Relaxed structures from a DFT study of interstitial N at the 90° Shockley partial in Si (Fd-3m)

They can include metastable forms and reference structures, such as a clean host or a free molecule. Learned potentials proposed many of the starting structures, and made any amorphous part.

The defect in the dipole's cell (NSi576, charge +3), relaxed in r2SCAN:
577
Lattice="18.8433 -18.9121 -0.0004 21.0148 18.9121 -0.0003 0 0 15.3992" pbc="T T T"
Si 16.44 -12.99 0.046
Si 23.076 -12.989 0.047
Si 18.66 -12.203 0.041
Si 25.252 -12.156 0.04
Si 11.928 -9.835 0.031
Si 18.633 -9.839 -0.001
Si 14.166 -9.043 -0.002
Si 9.707 -5.782 0.046
Si 30.684 3.464 0.035
Si 30.705 5.859 0.028
Si 32.944 6.681 0.042
Si 26.255 9.068 0.003
Si 28.491 9.874 0.032
Si 15.177 12.156 0.034
Si 21.76 12.209 0.034
Si 17.363 12.956 0.018
Si 23.974 13 0.045
Si 20.997 -16.151 0.099
Si 16.531 -15.354 0.09
Si 7.476 -6.642 0.05
Si 9.698 -3.368 0.067
Si 31.834 -3.038 0.06
Si 5.071 -2.745 0.105
Si 37.99 -0.406 0.147
Si 35.328 2.739 0.101
Si 8.642 2.893 0.13
Si 4.335 3.568 0.102
Si 17.279 15.298 0.052
Si 23.873 15.361 0.086
Si 19.441 16.145 0.078
Si 2.474 0.403 0.185
Si 35.753 0.389 0.18
Si 31.993 -0.748 0.277
Si 4.732 -0.391 0.257
Si 9.086 0.617 0.532
Si 11.357 0.623 1.422
Si 29.263 -0.499 1.659
Si 15.748 -0.398 1.69
N 32.878 -0.32 1.702
Si 24.705 0.408 1.706
Si 13.152 -3.472 1.823
Si 19.908 -3.542 1.83
Si 26.505 -3.532 1.831
Si 28.748 -2.821 1.848
Si 15.452 -2.743 1.82
Si 22.145 -2.735 1.823
Si 22.436 -0.385 1.759
Si 18.012 0.39 1.754
Si 18.288 2.741 1.816
Si 24.975 2.757 1.83
Si 11.772 2.905 1.782
Si 20.522 3.545 1.83
Si 27.267 3.5 1.842
Si 13.987 3.59 1.801
Si 14.051 5.929 1.844
Si 15.275 -9.853 1.927
Si 21.95 -9.834 1.92
Si 28.517 -9.8 1.868
Si 17.511 -9.066 1.917
Si 24.15 -9.023 1.912
Si 30.738 -6.788 1.867
Si 17.555 -6.697 1.876
Si 24.188 -6.67 1.875
Si 13.086 -5.851 1.878
Si 19.79 -5.905 1.869
Si 26.402 -5.887 1.857
Si 20.634 5.906 1.869
Si 27.333 5.88 1.889
Si 16.258 6.693 1.865
Si 22.864 6.701 1.88
Si 9.682 6.796 1.861
Si 16.284 9.037 1.906
Si 22.902 9.066 1.918
Si 11.902 9.806 1.866
Si 18.482 9.839 1.915
Si 25.131 9.854 1.931
Si 17.678 -16.146 2.015
Si 19.881 -15.35 2.014
Si 13.043 -13.053 1.973
Si 19.776 -12.99 1.97
Si 15.281 -12.234 1.962
Si 21.979 -12.194 1.964
Si 10.812 -9.015 1.957
Si 10.828 -6.613 1.959
Si 32.92 -5.992 1.969
Si 6.32 -5.879 1.981
Si 6.247 -3.508 2.017
Si 35.053 -2.853 1.99
Si 8.469 -2.647 2.028
Si 34.602 -0.542 2.005
Si 5.431 2.767 2.037
Si 31.759 2.765 2.044
Si 34.089 3.46 2.008
Si 7.564 3.658 2.042
Si 7.501 5.989 1.971
Si 29.584 6.659 1.96
Si 29.604 9.057 1.958
Si 18.45 12.194 1.955
Si 25.11 12.225 1.965
Si 20.646 12.993 1.964
Si 20.538 15.351 2.006
Si 22.735 16.149 2.018
Si 32.882 -3.656 2.05
Si 1.401 -0.403 2.104
Si 39.003 0.403 2.089
Si 5.801 0.421 2.205
Si 8.082 -0.313 2.392
Si 31.5 0.454 2.475
Si 12.376 -0.307 3.416
Si 27.99 0.348 3.544
Si 25.719 -0.387 3.641
Si 14.67 0.401 3.591
Si 16.557 -3.539 3.75
Si 25.432 -2.736 3.74
Si 12.028 -2.647 3.74
Si 19.093 -0.401 3.685
Si 21.35 0.407 3.689
Si 14.997 2.744 3.719
Si 17.219 3.53 3.743
Si 10.77 3.754 3.732
Si 18.626 -9.847 3.846
Si 25.222 -9.825 3.841
Si 20.844 -9.053 3.838
Si 27.42 -9.051 3.795
Si 14.163 -9.046 3.847
Si 14.198 -6.665 3.807
Si 20.883 -6.691 3.798
Si 27.426 -6.73 3.784
Si 29.648 -6.065 3.787
Si 16.452 -5.903 3.795
Si 23.099 -5.888 3.791
Si 29.666 -3.761 3.783
Si 23.209 -3.53 3.751
Si 18.819 -2.754 3.75
Si 28.348 2.694 3.794
Si 21.612 2.76 3.753
Si 23.868 3.552 3.759
Si 17.326 5.888 3.786
Si 23.971 5.916 3.802
Si 10.774 6.058 3.775
Si 12.995 6.733 3.772
Si 19.54 6.689 3.797
Si 26.22 6.69 3.818
Si 19.577 9.05 3.836
Si 12.998 9.054 3.794
Si 15.198 9.82 3.834
Si 21.789 9.847 3.847
Si 20.995 -16.153 3.946
Si 16.513 -15.367 3.921
Si 16.428 -13.001 3.889
Si 23.073 -12.992 3.895
Si 18.649 -12.212 3.885
Si 25.25 -12.16 3.888
Si 11.924 -9.841 3.88
Si 7.476 -6.643 3.901
Si 9.708 -5.782 3.896
Si 9.699 -3.369 3.916
Si 35.301 2.736 3.929
Si 4.334 3.566 3.95
Si 30.684 5.868 3.925
Si 32.934 6.672 3.899
Si 26.255 9.069 3.853
Si 28.491 9.873 3.885
Si 15.171 12.155 3.886
Si 21.76 12.209 3.885
Si 17.35 12.972 3.891
Si 23.974 12.999 3.895
Si 17.255 15.32 3.946
Si 23.872 15.36 3.935
Si 19.418 16.154 3.932
Si 31.777 -2.863 3.978
Si 5.07 -2.746 3.954
Si 37.848 -0.41 3.971
Si 2.474 0.402 4.031
Si 35.528 0.364 3.992
Si 8.643 2.893 3.979
Si 30.646 3.48 3.978
Si 4.732 -0.393 4.105
Si 9.089 0.616 4.381
Si 31.171 -0.635 4.544
Si 11.361 0.623 5.272
Si 28.956 -0.649 5.398
Si 15.75 -0.398 5.54
Si 22.407 -0.384 5.622
Si 18.014 0.388 5.605
Si 24.658 0.419 5.588
Si 11.773 2.905 5.632
Si 28.517 -9.801 5.718
Si 30.739 -6.797 5.721
Si 17.559 -6.69 5.725
Si 24.152 -6.706 5.723
Si 13.086 -5.853 5.727
Si 19.792 -5.902 5.719
Si 26.355 -5.944 5.703
Si 26.402 -3.612 5.677
Si 13.153 -3.473 5.672
Si 19.906 -3.54 5.68
Si 28.607 -2.94 5.669
Si 15.453 -2.744 5.669
Si 22.142 -2.736 5.675
Si 18.289 2.738 5.666
Si 24.952 2.764 5.694
Si 20.522 3.544 5.68
Si 27.237 3.513 5.717
Si 13.988 3.589 5.651
Si 14.051 5.928 5.693
Si 20.634 5.905 5.719
Si 27.324 5.89 5.748
Si 16.259 6.692 5.714
Si 22.864 6.7 5.73
Si 9.682 6.795 5.711
Si 11.903 9.8 5.719
Si 13.079 -13.008 5.825
Si 19.766 -12.999 5.815
Si 15.307 -12.208 5.811
Si 21.968 -12.207 5.811
Si 21.934 -9.851 5.768
Si 15.288 -9.835 5.776
Si 17.52 -9.056 5.766
Si 10.811 -9.017 5.808
Si 24.131 -9.049 5.76
Si 10.829 -6.614 5.809
Si 32.915 -5.983 5.808
Si 6.321 -5.879 5.83
Si 7.501 5.989 5.82
Si 29.573 6.675 5.836
Si 16.284 9.037 5.754
Si 22.903 9.065 5.768
Si 29.6 9.067 5.82
Si 18.483 9.837 5.766
Si 25.131 9.854 5.781
Si 18.45 12.191 5.808
Si 25.111 12.225 5.815
Si 20.643 12.999 5.811
Si 17.661 -16.149 5.852
Si 19.869 -15.358 5.857
Si 32.857 -3.647 5.882
Si 6.248 -3.509 5.865
Si 34.987 -2.766 5.867
Si 8.471 -2.647 5.877
Si 1.368 -0.403 5.926
Si 38.952 0.397 5.897
Si 31.932 2.697 5.887
Si 5.432 2.767 5.884
Si 34.163 3.532 5.857
Si 7.564 3.658 5.89
Si 20.534 15.36 5.853
Si 22.732 16.152 5.862
Si 34.576 -0.422 6.01
Si 5.805 0.422 6.05
Si 8.085 -0.313 6.24
Si 32.315 0.364 6.271
Si 12.379 -0.307 7.267
Si 28.002 0.329 7.358
Si 14.675 0.4 7.444
Si 19.086 -0.401 7.543
Si 25.727 -0.397 7.487
Si 27.418 -9.055 7.645
Si 27.421 -6.735 7.632
Si 29.643 -6.06 7.633
Si 16.453 -5.903 7.646
Si 23.094 -5.89 7.644
Si 29.646 -3.756 7.608
Si 16.557 -3.538 7.601
Si 23.197 -3.532 7.609
Si 18.818 -2.754 7.603
Si 25.415 -2.744 7.594
Si 12.03 -2.647 7.59
Si 21.337 0.407 7.554
Si 14.998 2.744 7.57
Si 28.382 2.673 7.615
Si 21.604 2.76 7.609
Si 17.221 3.527 7.593
Si 23.857 3.557 7.621
Si 10.769 3.754 7.581
Si 17.327 5.884 7.634
Si 10.774 6.058 7.625
Si 12.996 6.732 7.622
Si 19.541 6.686 7.647
Si 13.001 9.051 7.645
Si 16.443 -12.986 7.741
Si 23.071 -12.994 7.743
Si 18.661 -12.203 7.736
Si 25.248 -12.163 7.737
Si 11.926 -9.84 7.731
Si 18.63 -9.84 7.696
Si 25.219 -9.829 7.691
Si 20.846 -9.052 7.689
Si 14.166 -9.045 7.697
Si 14.198 -6.664 7.657
Si 20.881 -6.69 7.651
Si 9.709 -5.781 7.746
Si 23.967 5.919 7.657
Si 26.215 6.695 7.675
Si 32.941 6.673 7.747
Si 19.578 9.047 7.685
Si 26.253 9.073 7.706
Si 15.199 9.826 7.679
Si 21.79 9.847 7.695
Si 28.488 9.882 7.741
Si 15.172 12.163 7.723
Si 21.761 12.211 7.73
Si 17.348 12.992 7.731
Si 23.974 13.001 7.742
Si 20.99 -16.152 7.789
Si 16.543 -15.348 7.778
Si 7.476 -6.638 7.754
Si 9.701 -3.368 7.766
Si 31.772 -2.879 7.815
Si 5.071 -2.744 7.8
Si 35.342 2.763 7.789
Si 8.642 2.893 7.829
Si 30.711 3.402 7.782
Si 4.331 3.564 7.796
Si 30.707 5.818 7.754
Si 17.247 15.348 7.779
Si 23.873 15.363 7.78
Si 19.423 16.159 7.784
Si 4.724 -0.391 7.941
Si 37.93 -0.396 7.855
Si 2.461 0.4 7.857
Si 35.673 0.404 7.898
Si 31.321 -0.603 8.24
Si 9.09 0.617 8.229
Si 11.36 0.624 9.121
Si 29.067 -0.612 9.178
Si 15.753 -0.399 9.396
Si 24.674 0.411 9.435
Si 26.433 -3.588 9.521
Si 13.154 -3.472 9.524
Si 19.903 -3.539 9.535
Si 28.647 -2.898 9.505
Si 15.455 -2.744 9.522
Si 22.137 -2.736 9.531
Si 22.418 -0.385 9.476
Si 18.017 0.388 9.466
Si 18.286 2.739 9.52
Si 24.97 2.758 9.536
Si 11.772 2.906 9.482
Si 20.519 3.542 9.536
Si 27.266 3.5 9.545
Si 13.987 3.59 9.501
Si 14.051 5.929 9.545
Si 15.29 -9.833 9.627
Si 21.941 -9.843 9.619
Si 28.516 -9.803 9.568
Si 17.522 -9.054 9.617
Si 24.139 -9.04 9.61
Si 30.739 -6.795 9.565
Si 17.559 -6.688 9.577
Si 24.163 -6.694 9.573
Si 13.088 -5.852 9.578
Si 19.791 -5.901 9.571
Si 26.369 -5.926 9.552
Si 20.633 5.902 9.571
Si 27.334 5.88 9.591
Si 16.259 6.689 9.56
Si 22.861 6.702 9.584
Si 9.681 6.794 9.561
Si 16.287 9.032 9.595
Si 22.901 9.067 9.618
Si 11.903 9.801 9.567
Si 18.483 9.841 9.61
Si 25.129 9.857 9.632
Si 18.452 12.198 9.645
Si 17.687 -16.138 9.708
Si 19.888 -15.348 9.71
Si 13.085 -13.006 9.675
Si 19.777 -12.99 9.667
Si 15.312 -12.205 9.662
Si 21.978 -12.2 9.663
Si 10.813 -9.015 9.657
Si 10.829 -6.613 9.659
Si 32.921 -5.993 9.652
Si 6.319 -5.873 9.68
Si 32.867 -3.66 9.712
Si 6.247 -3.503 9.714
Si 34.996 -2.765 9.71
Si 8.47 -2.646 9.725
Si 31.953 2.669 9.731
Si 5.426 2.767 9.734
Si 34.175 3.533 9.706
Si 7.56 3.657 9.74
Si 7.499 5.988 9.67
Si 29.589 6.651 9.664
Si 29.607 9.053 9.661
Si 25.11 12.228 9.664
Si 20.649 12.997 9.659
Si 20.544 15.356 9.697
Si 22.741 16.152 9.712
Si 1.416 -0.399 9.786
Si 39.029 0.414 9.761
Si 34.625 -0.415 9.853
Si 5.797 0.421 9.893
Si 8.08 -0.312 10.085
Si 32.349 0.329 10.074
Si 12.374 -0.308 11.116
Si 28.072 0.33 11.177
Si 25.779 -0.391 11.325
Si 14.668 0.401 11.293
Si 29.659 -3.749 11.446
Si 25.433 -2.733 11.437
Si 12.028 -2.647 11.439
Si 19.104 -0.401 11.401
Si 21.367 0.404 11.418
Si 14.995 2.744 11.42
Si 17.217 3.532 11.445
Si 10.767 3.754 11.431
Si 18.635 -9.835 11.547
Si 25.222 -9.825 11.541
Si 27.421 -9.051 11.495
Si 14.168 -9.042 11.548
Si 20.851 -9.047 11.539
Si 14.2 -6.661 11.508
Si 20.887 -6.685 11.501
Si 27.427 -6.73 11.48
Si 29.647 -6.055 11.478
Si 16.455 -5.9 11.498
Si 23.102 -5.884 11.493
Si 16.56 -3.536 11.455
Si 23.212 -3.525 11.457
Si 18.822 -2.752 11.459
Si 28.398 2.676 11.459
Si 21.614 2.758 11.458
Si 23.87 3.55 11.465
Si 17.324 5.89 11.486
Si 23.972 5.915 11.504
Si 10.773 6.058 11.475
Si 12.993 6.734 11.473
Si 19.539 6.687 11.495
Si 26.221 6.689 11.517
Si 19.578 9.046 11.53
Si 12.998 9.056 11.496
Si 15.205 9.808 11.523
Si 21.789 9.847 11.545
Si 20.995 -16.149 11.647
Si 16.558 -15.341 11.629
Si 16.451 -12.98 11.592
Si 23.074 -12.991 11.596
Si 18.668 -12.198 11.587
Si 25.25 -12.16 11.589
Si 11.929 -9.836 11.58
Si 7.475 -6.639 11.598
Si 9.708 -5.781 11.595
Si 9.698 -3.367 11.615
Si 35.361 2.768 11.636
Si 30.723 3.41 11.612
Si 30.715 5.825 11.596
Si 32.948 6.679 11.595
Si 26.255 9.07 11.552
Si 28.49 9.879 11.579
Si 15.187 12.137 11.555
Si 21.762 12.209 11.58
Si 17.357 12.982 11.575
Si 23.976 13 11.593
Si 17.263 15.337 11.614
Si 23.877 15.362 11.631
Si 19.438 16.154 11.628
Si 31.796 -2.906 11.651
Si 5.074 -2.743 11.652
Si 37.986 -0.397 11.693
Si 2.486 0.406 11.721
Si 35.749 0.416 11.71
Si 8.64 2.894 11.679
Si 4.334 3.567 11.651
Si 4.739 -0.389 11.8
Si 31.362 -0.629 12.046
Si 9.083 0.616 12.079
Si 29.129 -0.6 13.021
Si 11.355 0.623 12.97
Si 15.747 -0.398 13.242
Si 28.661 -2.878 13.339
Si 22.472 -0.384 13.337
Si 18.01 0.39 13.309
Si 24.759 0.404 13.304
Si 11.77 2.904 13.331
Si 28.516 -9.799 13.419
Si 30.738 -6.784 13.417
Si 17.565 -6.684 13.428
Si 24.171 -6.688 13.423
Si 13.086 -5.852 13.428
Si 19.799 -5.897 13.423
Si 26.378 -5.918 13.4
Si 26.448 -3.578 13.367
Si 13.151 -3.472 13.373
Si 19.918 -3.535 13.387
Si 15.451 -2.743 13.371
Si 22.16 -2.731 13.384
Si 18.288 2.741 13.368
Si 24.98 2.757 13.384
Si 20.522 3.546 13.382
Si 27.267 3.5 13.384
Si 13.985 3.589 13.35
Si 14.05 5.928 13.394
Si 20.634 5.907 13.419
Si 27.335 5.881 13.437
Si 16.257 6.694 13.414
Si 22.863 6.701 13.43
Si 9.681 6.797 13.412
Si 11.9 9.809 13.42
Si 13.096 -12.992 13.524
Si 19.775 -12.99 13.521
Si 15.321 -12.196 13.513
Si 21.977 -12.198 13.515
Si 15.295 -9.826 13.478
Si 21.944 -9.84 13.47
Si 10.813 -9.014 13.506
Si 17.527 -9.049 13.468
Si 24.142 -9.035 13.461
Si 10.828 -6.612 13.509
Si 32.941 -6.041 13.488
Si 6.32 -5.878 13.529
Si 32.912 -3.723 13.512
Si 35.022 -2.788 13.548
Si 7.501 5.991 13.521
Si 29.583 6.668 13.497
Si 16.284 9.039 13.454
Si 22.902 9.066 13.467
Si 29.604 9.063 13.502
Si 18.485 9.831 13.457
Si 25.13 9.854 13.481
Si 18.458 12.182 13.489
Si 25.11 12.225 13.515
Si 20.65 12.993 13.509
Si 20.549 15.351 13.547
Si 17.679 -16.141 13.568
Si 19.882 -15.348 13.567
Si 6.247 -3.507 13.566
Si 8.469 -2.646 13.577
Si 1.424 -0.398 13.64
Si 39.04 0.413 13.619
Si 31.969 2.731 13.57
Si 5.43 2.769 13.587
Si 34.198 3.551 13.555
Si 7.563 3.659 13.592
Si 22.744 16.151 13.562
Si 34.74 -0.426 13.654
Si 32.508 0.412 13.741
Si 5.8 0.422 13.754
Si 8.081 -0.312 13.941
Si 12.373 -0.307 14.965
Si 28.247 0.328 15.088
Si 14.668 0.401 15.141
Si 19.095 -0.4 15.237
Si 25.886 -0.396 15.208
Si 21.353 0.407 15.244
Si 27.424 -9.042 15.346
Si 27.432 -6.719 15.332
Si 29.649 -6.029 15.335
Si 16.453 -5.901 15.346
Si 23.112 -5.879 15.345
Si 29.64 -3.712 15.301
Si 16.557 -3.537 15.301
Si 23.235 -3.519 15.312
Si 18.819 -2.752 15.302
Si 25.469 -2.728 15.297
Si 12.027 -2.647 15.289
Si 14.996 2.745 15.268
Si 28.399 2.695 15.301
Si 21.614 2.76 15.304
Si 17.218 3.532 15.293
Si 23.871 3.553 15.31
Si 10.768 3.754 15.281
Si 17.325 5.889 15.336
Si 10.774 6.058 15.325
Si 12.995 6.733 15.322
Si 19.539 6.69 15.346
Si 12.999 9.054 15.344
Si 25.226 -9.819 15.392
Si 20.851 -9.046 15.39
Si 14.199 -6.662 15.358
Si 20.894 -6.684 15.352
Si 23.972 5.916 15.351
Si 26.222 6.688 15.365
Si 19.576 9.05 15.384
Si 15.2 9.821 15.386
Si 21.789 9.847 15.396
